Relaxed structures from a DFT study of a free-standing (110) film of 8 cation layers cut from monoclinic (P21/c) ZrO2; with 3 HCl taken up on each face per 39 Å² cell

They can include metastable forms, forms that only their symmetry keeps from distorting, and reference structures, such as a clean host or a free molecule. Many lattices were held, and may come from another functional. Learned potentials proposed many of the starting structures, and made any amorphous part.

A film (6 Cl, 6 H, 32 O and 16 Zr atoms), relaxed in r2SCAN+rVV10:
60
Lattice="5.2913 0 0 -0.8144 7.2829 0 0 0 31.3" pbc="T T F"
Cl 4.902 0.183 7.022
Cl 0.679 3.788 7.061
H 3.569 5.4 7.242
H 2.39 4.333 7.512
O 3.336 4.583 7.734
H 2.697 2.11 8.177
Cl 1.507 6.749 8.701
O 3.206 2.209 8.997
Zr 4.679 3.836 9.261
O 0.457 2.041 9.425
Zr 4.665 0.372 9.468
O 4.442 5.776 9.974
O 1.179 4.181 10.419
Zr 1.954 2.257 10.846
Zr 1.048 6.059 11.13
O 3.328 0.466 11.201
O 3.782 3.353 11.152
O 0.696 0.531 11.355
O 2.378 5.619 12.71
O 1.868 2.756 12.832
O -0.259 5.517 12.767
Zr 4.602 0.044 12.942
Zr 3.719 3.847 13.13
O 4.521 2 13.541
O 1.12 0.314 14.133
Zr 1.142 5.744 14.519
Zr 1.073 2.288 14.698
O 2.962 6.888 14.808
O -0.156 4.072 14.895
O 2.494 4.01 14.953
O 2.371 1.842 16.347
O 5.021 1.78 16.405
O 1.089 6.246 16.492
Zr 3.793 3.563 16.603
Zr 3.723 0.106 16.781
O 3.746 5.538 17.168
O 0.344 3.852 17.76
Zr 1.146 2.006 18.17
Zr 0.266 5.809 18.358
O 5.126 0.335 18.533
O 2.999 3.095 18.468
O 2.489 0.233 18.59
O 4.173 5.321 19.945
O 1.086 2.499 20.148
O 1.542 5.385 20.099
Zr 3.007 7.076 20.169
Zr 2.916 3.595 20.453
O 3.691 1.671 20.881
O 0.428 0.075 21.325
Zr 0.206 5.48 21.832
O 4.415 3.811 21.874
Zr 0.192 2.015 22.039
O 1.665 3.641 22.303
Cl 2.549 6.385 22.599
H 2.175 3.738 23.123
O 1.531 1.267 23.569
H 2.477 1.515 23.79
H 1.297 0.45 24.059
Cl 4.188 2.066 24.237
Cl -0.032 5.665 24.278

A film (6 Cl, 6 H, 32 O and 16 Zr atoms), relaxed in r2SCAN+rVV10:
60
Lattice="5.2913 0 0 -0.8144 7.2829 0 0 0 31.6" pbc="T T F"
Cl 4.892 0.191 7.02
Cl 0.672 3.79 7.062
H 3.563 5.406 7.238
H 2.383 4.34 7.509
O 3.329 4.59 7.731
H 2.686 2.119 8.176
Cl 1.496 6.755 8.699
O 3.196 2.216 8.996
Zr 4.669 3.842 9.261
O 0.446 2.046 9.425
Zr 4.655 0.377 9.465
O 4.432 5.782 9.973
O 1.169 4.186 10.417
Zr 1.944 2.262 10.845
Zr 1.039 6.064 11.13
O 3.318 0.471 11.199
O 3.772 3.359 11.152
O 0.687 0.536 11.354
O 2.367 5.624 12.71
O 1.858 2.76 12.831
O -0.27 5.521 12.766
Zr 4.591 0.049 12.94
Zr 3.71 3.853 13.13
O 4.51 2.004 13.541
O 1.109 0.318 14.132
Zr 1.131 5.75 14.522
Zr 1.064 2.292 14.696
O 2.951 6.892 14.808
O -0.165 4.076 14.894
O 2.483 4.015 14.953
O 2.361 1.843 16.342
O 5.011 1.783 16.403
O 1.078 6.249 16.495
Zr 3.784 3.568 16.598
Zr 3.712 0.107 16.781
O 3.738 5.543 17.166
O 0.33 3.856 17.767
Zr 1.132 2.006 18.161
Zr 0.253 5.814 18.37
O 5.111 0.342 18.538
O 2.984 3.101 18.456
O 2.477 0.234 18.593
O 4.154 5.346 19.948
O 1.082 2.483 20.14
O 1.526 5.397 20.115
Zr 2.987 7.081 20.176
Zr 2.904 3.611 20.433
O 3.676 1.675 20.878
O 0.429 0.087 21.366
O 4.41 3.806 21.826
Zr 0.192 5.487 21.88
Zr 0.182 2.029 22.018
O 1.666 3.656 22.262
Cl 2.514 6.433 22.64
H 2.109 3.774 23.115
O 4.035 2.033 23.731
H 3.081 1.762 23.767
Cl 1.325 1.368 24.19
Cl -0.042 5.327 24.292
H 4.424 1.792 24.58
